Relaxed surfaces of HgCd2F6 (P3112)

Miller indices refer to the conventional cell with roughly a = 6.6 Å, c = 9.4 Å. A slab's termination, or an adsorbate's site, needn't be the most stable one. Unless it was free, the lattice is the bulk crystal's, which may come from another functional.

A (0001) slab (12 Cd, 36 F and 6 Hg atoms), relaxed in r2SCAN+rVV10:
54
Lattice="6.6354 0 0 -3.3177 5.7464 0 0 0 31.6153" pbc="T T F"
F 4.368 1.28 7.197
F 1.125 3.221 7.198
F -2.177 5.06 7.196
Hg 0.004 1.279 7.907
Cd 3.323 3.183 8.008
Cd -0.007 5.106 8.007
F 2.205 5.09 8.719
F 2.231 1.275 8.777
F -1.114 3.206 8.777
F 3.337 3.16 10.316
F -0.029 5.108 10.315
F 0.019 1.31 10.36
Cd 2.212 1.284 11.113
Cd -1.098 3.183 11.113
Hg 2.213 5.116 11.112
F 4.393 1.312 11.91
F 1.096 3.174 11.908
F -2.161 5.1 11.866
F 2.225 1.312 13.447
F -1.087 3.16 13.444
F 2.17 5.112 13.491
Cd 4.41 1.284 14.243
Cd 1.104 3.195 14.243
Hg -2.206 5.103 14.243
F -0.024 1.315 14.999
F 3.297 3.157 15.037
F 0.033 5.109 15.04
F 4.382 1.277 16.578
F 1.123 3.221 16.576
F -2.191 5.068 16.617
Hg -0.001 1.285 17.372
Cd 3.317 3.177 17.373
Cd 0.001 5.105 17.373
F 2.194 5.07 18.124
F 2.248 1.271 18.169
F -1.125 3.225 18.171
F 0.018 1.325 19.749
F 3.333 3.148 19.706
F -0.02 5.109 19.707
Cd 2.218 1.273 20.502
Cd -1.11 3.204 20.502
Hg 2.219 5.105 20.504
F 4.405 1.31 21.299
F 1.091 3.167 21.301
F -2.173 5.108 21.255
F 2.219 1.294 22.838
F -1.098 3.178 22.839
F 2.193 5.111 22.896
Cd 4.418 1.286 23.608
Cd 1.1 3.187 23.608
Hg -2.208 5.11 23.709
F -0.025 1.331 24.42
F 3.293 3.143 24.418
F 0.035 5.11 24.417

A (2-1-11) slab (24 Cd, 72 F and 12 Hg atoms), relaxed in r2SCAN+rVV10:
108
Lattice="11.4928 0 0 5.7464 9.9535 0 0 0 25.3903" pbc="T T F"
F 10.86 0.313 7.223
F 3.14 0.386 7.215
F 7.081 0.401 7.208
F 5.112 3.701 7.232
F 8.881 3.712 7.216
F 12.824 3.651 7.19
F 7.017 7.003 7.243
F 10.791 6.987 7.186
F 14.742 7.025 7.217
Hg 10.849 2.57 7.947
Hg 12.782 5.899 7.947
Hg 10.848 9.221 7.923
Cd 3.203 2.584 8.022
Cd 7.023 2.59 8.002
Cd 5.114 5.892 8.009
Cd 8.912 5.904 8.025
Cd 7.023 9.206 8.03
Cd 14.695 9.22 8.024
F 5.108 1.499 8.729
F 1.295 1.459 8.797
F 8.932 1.466 8.789
F 3.213 4.78 8.791
F 7.017 4.796 8.767
F 10.834 4.801 8.771
F 5.113 8.107 8.77
F 8.907 8.099 8.798
F 12.792 8.12 8.769
F 3.165 2.598 10.334
F 7.056 2.552 10.315
F 5.067 5.873 10.328
F 8.978 5.913 10.336
F 7.059 9.236 10.345
F 14.641 9.235 10.334
F 10.854 2.591 10.383
F 12.767 5.902 10.38
F 10.862 9.178 10.365
Cd 1.278 1.483 11.116
Hg 5.108 1.461 11.139
Cd 8.943 1.481 11.127
Cd 3.175 4.798 11.131
Hg 7.027 4.789 11.146
Cd 10.859 4.789 11.114
Hg 5.103 8.108 11.135
Cd 8.95 8.115 11.132
Cd 12.767 8.105 11.129
F 3.165 0.351 11.922
F 7.061 0.35 11.931
F 10.85 0.408 11.878
F 5.068 3.7 11.949
F 8.963 3.668 11.924
F 12.774 3.688 11.866
F 7.067 7.023 11.947
F 10.854 7.001 11.871
F 14.65 6.989 11.926
F 1.321 1.456 13.443
F 10.814 4.78 13.441
F 5.107 1.478 13.519
F 8.903 1.49 13.464
F 3.216 4.812 13.466
F 7.028 4.791 13.525
F 5.104 8.071 13.512
F 8.912 8.128 13.468
F 12.807 8.129 13.459
Hg 12.774 3.69 14.244
Cd 3.204 0.364 14.259
Cd 7.021 0.375 14.261
Hg 10.85 0.371 14.255
Cd 5.113 3.69 14.276
Cd 8.922 3.681 14.26
Cd 7.024 6.997 14.275
Hg 10.854 7.019 14.252
Cd 14.689 6.999 14.263
F 7.021 2.577 15.011
F 5.107 5.888 15.007
F 7.059 9.197 15.045
F 10.862 9.255 15.026
F 3.231 2.566 15.054
F 10.814 2.606 15.062
F 8.912 5.882 15.056
F 12.803 5.928 15.075
F 14.641 9.198 15.056
F 3.161 0.38 16.592
F 7.046 0.359 16.621
F 10.859 0.373 16.621
F 5.087 3.678 16.619
F 8.96 3.7 16.6
F 12.763 3.683 16.624
F 7.042 7.02 16.593
F 14.679 7.013 16.601
F 10.854 6.98 16.661
Cd 3.166 2.575 17.365
Hg 7.036 2.58 17.444
Cd 10.861 2.587 17.382
Hg 5.103 5.91 17.443
Cd 8.949 5.895 17.369
Cd 12.769 5.889 17.389
Cd 7.023 9.227 17.36
Cd 14.695 9.213 17.367
Hg 10.848 9.212 17.467
F 1.27 1.477 18.147
F 5.045 1.492 18.204
F 8.996 1.454 18.174
F 3.135 4.768 18.175
F 7.077 4.828 18.2
F 10.858 4.778 18.158
F 8.887 8.093 18.175
F 12.827 8.078 18.183
F 5.113 8.167 18.168

A (2-1-12) slab (24 Cd, 72 F and 12 Hg atoms), relaxed in r2SCAN+rVV10:
108
Lattice="11.4928 0 0 0 11.4932 0 0 0 25.2868" pbc="T T F"
F 1.519 3.523 7.193
F 8.991 3.378 7.271
F 5.165 3.467 7.278
Hg 10.771 2.105 7.779
Cd 3.226 2.222 7.846
F 5.046 0.938 7.917
Cd 6.958 2.145 7.866
F 8.764 0.859 8.035
F 1.163 1.011 7.967
F 7.056 6.427 8.144
F 10.759 6.449 8.052
F 3.327 6.489 8.105
Hg 1.325 5.241 8.58
Cd 5.16 5.239 8.683
Cd 8.946 5.209 8.699
F 5.125 9.421 8.906
F 1.35 9.517 8.93
F 8.854 9.495 8.924
F 7.066 3.954 9.138
F 3.301 3.955 9.232
F 10.853 3.969 9.177
Hg 10.841 8.323 9.351
Cd 3.226 8.288 9.473
Cd 7.029 8.275 9.5
F 3.111 1.288 9.876
F 6.963 1.269 9.944
F 1.311 7.009 9.936
F 10.806 1.265 9.977
F 5.144 7.039 10.011
F 8.916 7.014 10.024
Hg 5.077 11.42 10.18
Cd 8.894 11.446 10.204
Cd 1.256 11.464 10.181
F 10.836 10.237 10.635
F 3.187 10.196 10.727
F 7.035 10.188 10.764
F 5.128 4.498 10.946
F 8.961 4.511 10.943
F 1.291 4.491 10.974
Cd 3.176 3.236 11.404
Hg 7.012 3.216 11.431
Cd 10.849 3.229 11.369
F 1.263 1.933 11.624
F 5.013 1.917 11.741
F 8.923 1.89 11.685
F 10.874 7.608 11.733
F 3.153 7.671 11.716
F 7.073 7.679 11.767
Cd 1.277 6.372 12.255
Hg 5.116 6.401 12.318
Cd 8.953 6.39 12.279
F 1.319 10.817 12.426
F 8.925 10.848 12.492
F 5.104 10.828 12.562
F 10.85 5.136 12.725
F 3.178 5.115 12.795
F 7.065 5.146 12.861
Cd 3.207 9.574 13.008
Cd 7.023 9.591 13.032
Hg 10.862 9.562 12.969
F 10.759 2.554 13.545
F 1.327 8.284 13.52
F 3.177 2.58 13.602
F 8.9 8.292 13.57
F 5.128 8.356 13.554
F 7.01 2.537 13.662
Cd 5.102 1.242 13.918
Cd 8.923 1.234 13.882
Hg 1.266 1.254 13.856
F 3.214 11.453 14.343
F 7.038 11.472 14.313
F 10.874 11.465 14.34
F 1.289 5.776 14.523
F 8.934 5.767 14.56
F 5.089 5.726 14.652
Cd 3.148 4.517 15.082
Cd 7.002 4.5 15.106
Hg 10.823 4.543 15.107
F 1.217 3.201 15.343
F 5.06 3.206 15.31
F 3.169 8.95 15.262
F 10.89 8.924 15.276
F 8.857 3.182 15.411
F 7.057 8.955 15.35
Cd 1.282 7.689 15.786
Cd 8.972 7.676 15.814
Hg 5.094 7.641 15.936
F 1.32 0.516 16.149
F 5.106 0.501 16.11
F 9.047 0.516 16.055
F 7.096 6.447 16.357
F 3.108 6.469 16.363
F 10.871 6.542 16.38
Cd 10.906 10.725 16.603
Cd 3.2 10.754 16.588
Hg 7.072 10.723 16.707
F 1.309 9.536 17.143
F 5.013 9.514 17.235
F 9.073 9.474 17.182
F 6.909 3.459 17.319
F 3.018 3.612 17.252
Cd 8.972 2.248 17.44
Cd 1.212 2.326 17.421
F 10.793 3.532 17.37
Hg 5.024 2.366 17.507
F 10.912 1.003 18.009
F 3.244 1.093 18.015
F 7.265 0.947 18.094

A (2-1-14) slab (36 Cd, 108 F and 18 Hg atoms), relaxed in r2SCAN+rVV10 with the first 108 atoms held:
162
Lattice="11.4928 0 0 0 16.2536 0 0 0 27.8632" pbc="T T F"
F 5.07 2.258 11.022
F 5.108 4.984 11.027
F 1.314 13.095 11.021
F 1.276 15.827 11.024
Cd 3.178 0.903 11.058
Hg 7.03 0.903 11.058
Cd 10.852 0.903 11.058
F 1.276 2.233 11.092
F 8.967 2.28 11.061
F 8.905 4.942 11.059
F 1.314 4.965 11.096
Cd 3.194 6.319 11.06
Cd 7.03 6.311 11.065
Hg 10.851 6.326 11.055
F 5.109 7.623 11.059
F 1.312 7.699 11.058
F 8.911 7.697 11.062
F 1.312 10.361 11.058
F 5.109 10.437 11.057
F 8.911 10.363 11.055
Cd 3.194 11.741 11.057
Cd 7.03 11.749 11.051
Hg 10.851 11.734 11.062
F 5.108 13.076 11.09
F 8.905 13.118 11.058
F 5.07 15.802 11.095
F 8.967 15.78 11.055
F 10.855 2.275 12.943
F 7.061 10.386 12.937
F 7.023 13.118 12.94
F 10.816 15.803 12.938
F 3.158 2.234 12.975
F 7.061 2.257 13.011
Cd 1.284 3.602 12.981
Hg 5.105 3.617 12.971
Cd 8.94 3.61 12.975
F 10.855 4.914 12.975
F 3.164 4.989 12.977
F 7.058 4.99 12.974
F 3.164 7.654 12.97
F 7.058 7.652 12.974
F 10.855 7.728 12.973
Cd 1.284 9.04 12.967
Hg 5.105 9.026 12.977
Cd 8.94 9.032 12.972
F 3.158 10.409 12.973
F 10.855 10.367 13.005
F 3.22 13.071 12.971
F 10.816 13.094 13.01
Hg 1.284 14.448 12.974
Cd 5.105 14.448 12.974
Cd 8.925 14.448 12.974
F 3.22 15.825 12.977
F 7.023 15.778 13.008
Cd 3.194 0.902 14.891
Cd 7.03 0.894 14.896
Hg 10.851 0.908 14.886
F 5.109 2.205 14.89
F 1.312 2.282 14.889
F 8.911 2.28 14.893
F 1.312 4.943 14.89
F 8.911 4.945 14.886
F 5.109 5.02 14.888
Cd 3.194 6.323 14.888
Cd 7.03 6.331 14.882
Hg 10.851 6.317 14.893
F 1.314 7.677 14.852
F 5.108 7.658 14.921
F 8.905 7.7 14.889
F 1.276 10.409 14.856
F 5.07 10.385 14.926
F 8.967 10.362 14.886
Cd 3.178 11.739 14.889
Hg 7.03 11.739 14.889
Cd 10.852 11.739 14.889
F 1.276 13.069 14.923
F 5.07 13.094 14.853
F 8.967 13.116 14.892
F 1.314 15.801 14.927
F 5.108 15.82 14.858
F 8.905 15.778 14.89
F 3.164 2.236 16.801
F 7.058 2.234 16.805
F 10.855 2.311 16.804
Cd 1.284 3.622 16.798
Hg 5.105 3.608 16.808
Cd 8.94 3.614 16.804
F 10.855 4.949 16.836
F 3.158 4.991 16.804
F 7.061 4.968 16.768
F 3.22 7.654 16.802
F 7.023 7.7 16.771
F 10.816 7.676 16.841
Hg 1.284 9.03 16.805
Cd 5.105 9.03 16.805
Cd 8.925 9.03 16.805
F 3.22 10.407 16.808
F 7.023 10.36 16.839
F 10.816 10.385 16.769
F 3.158 13.069 16.806
F 7.061 13.092 16.842
F 10.855 13.111 16.774
Cd 1.284 14.438 16.812
Cd 8.94 14.446 16.806
Hg 5.105 14.453 16.802
F 3.164 15.824 16.808
F 7.058 15.826 16.805
F 10.855 15.75 16.806
F 1.207 2.069 7.149
F 5.149 15.894 7.228
F 9.038 15.904 7.23
Hg 10.862 0.871 7.328
F 5.053 2.278 7.32
F 8.757 2.337 7.292
F 1.455 15.671 7.3
Cd 3.211 0.847 7.459
Cd 6.986 0.986 7.457
F 3.204 4.981 9.117
F 7.01 4.985 9.13
F 10.812 4.953 9.066
F 3.182 13.055 9.117
F 7.08 13.067 9.116
F 10.852 13.129 9.08
Hg 5.136 14.349 9.136
F 7.108 15.747 9.102
F 3.132 2.281 9.162
F 6.972 2.343 9.221
F 10.816 2.295 9.192
Hg 1.242 3.678 9.153
Cd 5.083 3.675 9.186
Cd 8.901 3.657 9.183
Cd 1.295 14.407 9.181
Cd 8.987 14.415 9.199
F 3.238 15.764 9.236
F 10.873 15.754 9.222
F 1.226 7.591 18.642
F 5.127 10.434 18.641
F 8.984 10.423 18.627
F 1.264 4.949 18.733
F 8.95 4.953 18.746
Cd 3.155 6.277 18.68
Hg 6.989 6.256 18.71
Cd 10.829 6.258 18.677
F 5.07 7.638 18.671
F 8.878 7.652 18.701
Cd 3.24 11.772 18.664
Cd 7.042 11.78 18.682
Hg 10.883 11.839 18.727
F 1.334 13.12 18.747
F 8.928 13.132 18.746
F 5.065 4.981 18.797
F 1.362 10.44 18.761
F 5.105 13.058 18.783
Cd 1.24 8.947 20.406
Cd 8.957 9.086 20.405
F 10.799 7.656 20.543
Hg 5.116 9.063 20.536
F 3.01 7.596 20.571
F 3.292 10.284 20.633
F 10.895 10.294 20.635
F 7.202 10.516 20.563
F 6.954 7.864 20.715
